Relaxed crystal structures

V3Fe4Sn (I4/mmm), relaxed in r2SCAN:
{"group": "I4/mmm", "cell": {"a": 4.221, "c": 12.088}, "sites": [["Sn", "2a", 0, 0, 0], ["V", "2b", 0, 0, 0.5], ["V", "4e", 0, 0, 0.2463], ["Fe", "8g", 0, 0.5, 0.1372]]}

Ti3Fe4Al (I4/mmm), relaxed in r2SCAN:
{"group": "I4/mmm", "cell": {"a": 4.113, "c": 11.659}, "sites": [["Al", "2a", 0, 0, 0], ["Ti", "2b", 0, 0, 0.5], ["Ti", "4e", 0, 0, 0.2452], ["Fe", "8g", 0, 0.5, 0.1263]]}

VFe2 (I4/mmm), relaxed in PBE:
{"group": "I4/mmm", "cell": {"a": 2.923, "c": 8.402}, "sites": [["V", "2a", 0, 0, 0], ["Fe", "4e", 0, 0, 0.3343]]}
